Relaxed surfaces of RuPt (R-3m)

Miller indices refer to the conventional cell with roughly a = 2.7 Å, c = 26.6 Å. A slab's termination, or an adsorbate's site, needn't be the most stable one. Unless it was free, the lattice is the bulk crystal's, which may come from another functional.

A (0001) slab (2 Pt and 2 Ru atoms), relaxed in RPBE:
4
Lattice="2.7739 0 0 -1.387 2.4023 0 0 0 20.9901" pbc="T T F"
Pt 0 0 7.207
Ru 1.387 0.801 9.493
Ru 0 0 11.497
Pt 1.387 0.801 13.783

A (0001) slab with H added as an adsorbate (1 H, 8 Pt and 8 Ru atoms), relaxed in RPBE with the first 8 atoms held:
17
Lattice="5.5479 0 0 -2.7739 4.8046 0 0 0 20.9901" pbc="T T F"
Pt 0 0 5.957
Pt 2.774 0 5.957
Pt -1.387 2.402 5.957
Pt 1.387 2.402 5.957
Ru 1.387 0.801 8.243
Ru 4.161 0.801 8.243
Ru 0 3.203 8.243
Ru 2.774 3.203 8.243
Ru 2.779 0.003 10.239
Ru 5.543 0.002 10.239
Ru 1.386 2.402 10.245
Ru 4.16 2.397 10.239
Pt 4.161 0.801 12.53
Pt 1.387 0.826 12.569
Pt 0.022 3.19 12.569
Pt 2.75 3.19 12.569
H -1.389 4.003 13.478

A (0001) slab with H added as an adsorbate (1 H, 8 Pt and 8 Ru atoms), relaxed in RPBE with the first 8 atoms held:
17
Lattice="5.5479 0 0 -2.7739 4.8046 0 0 0 20.9901" pbc="T T F"
Pt 0 0 5.957
Pt 2.774 0 5.957
Pt -1.387 2.402 5.957
Pt 1.387 2.402 5.957
Ru 1.387 0.801 8.243
Ru 4.161 0.801 8.243
Ru 0 3.203 8.243
Ru 2.774 3.203 8.243
Ru 0 0 10.239
Ru -1.382 2.405 10.241
Ru 1.382 2.405 10.241
Ru 0 4.799 10.241
Pt 0 3.203 12.523
Pt 1.411 0.815 12.576
Pt 4.137 0.815 12.576
Pt 2.774 3.175 12.576
H 0 0 13.476

A (0001) slab with H added as an adsorbate (1 H, 8 Pt and 8 Ru atoms), relaxed in RPBE with the first 8 atoms held:
17
Lattice="5.5479 0 0 -2.7739 4.8046 0 0 0 20.9901" pbc="T T F"
Pt 0 0 5.957
Pt 2.774 0 5.957
Pt -1.387 2.402 5.957
Pt 1.387 2.402 5.957
Ru 1.387 0.801 8.243
Ru 4.161 0.801 8.243
Ru 0 3.203 8.243
Ru 2.774 3.203 8.243
Ru -1.387 2.402 10.245
Ru 1.387 2.439 10.248
Ru 0.032 4.786 10.248
Ru 2.742 4.786 10.248
Pt 4.161 0.799 12.539
Pt 0.002 3.204 12.539
Pt 2.772 3.204 12.539
Pt 1.387 0.801 12.562
H 1.387 0.801 14.135

A (0001) slab with CO added as an adsorbate (1 C, 1 O, 8 Pt and 8 Ru atoms), relaxed in RPBE with the first 8 atoms held:
18
Lattice="5.5479 0 0 -2.7739 4.8046 0 0 0 20.9901" pbc="T T F"
Pt 0 0 5.957
Pt 2.774 0 5.957
Pt -1.387 2.402 5.957
Pt 1.387 2.402 5.957
Ru 1.387 0.801 8.243
Ru 4.161 0.801 8.243
Ru 0 3.203 8.243
Ru 2.774 3.203 8.243
Ru -1.386 2.403 10.23
Ru 1.388 2.416 10.26
Ru 0.014 4.798 10.259
Ru 2.762 4.798 10.259
Pt 4.162 0.802 12.492
Pt 0.001 3.205 12.493
Pt 2.775 3.205 12.492
Pt 1.388 0.803 12.741
C 1.386 0.799 14.607
O 1.385 0.8 15.763

A (0001) slab with CO added as an adsorbate (1 C, 1 O, 8 Pt and 8 Ru atoms), relaxed in RPBE with the first 8 atoms held:
18
Lattice="5.5479 0 0 -2.7739 4.8046 0 0 0 20.9901" pbc="T T F"
Pt 0 0 5.957
Pt 2.774 0 5.957
Pt -1.387 2.402 5.957
Pt 1.387 2.402 5.957
Ru 1.387 0.801 8.243
Ru 4.161 0.801 8.243
Ru 0 3.203 8.243
Ru 2.774 3.203 8.243
Ru 0 0 10.24
Ru -1.382 2.406 10.247
Ru 1.382 2.406 10.247
Ru 0 4.798 10.247
Pt 0 3.201 12.503
Pt 1.407 0.81 12.611
Pt 4.142 0.81 12.61
Pt 2.774 3.182 12.61
C 0.003 0.001 13.991
O -2.774 4.803 15.179
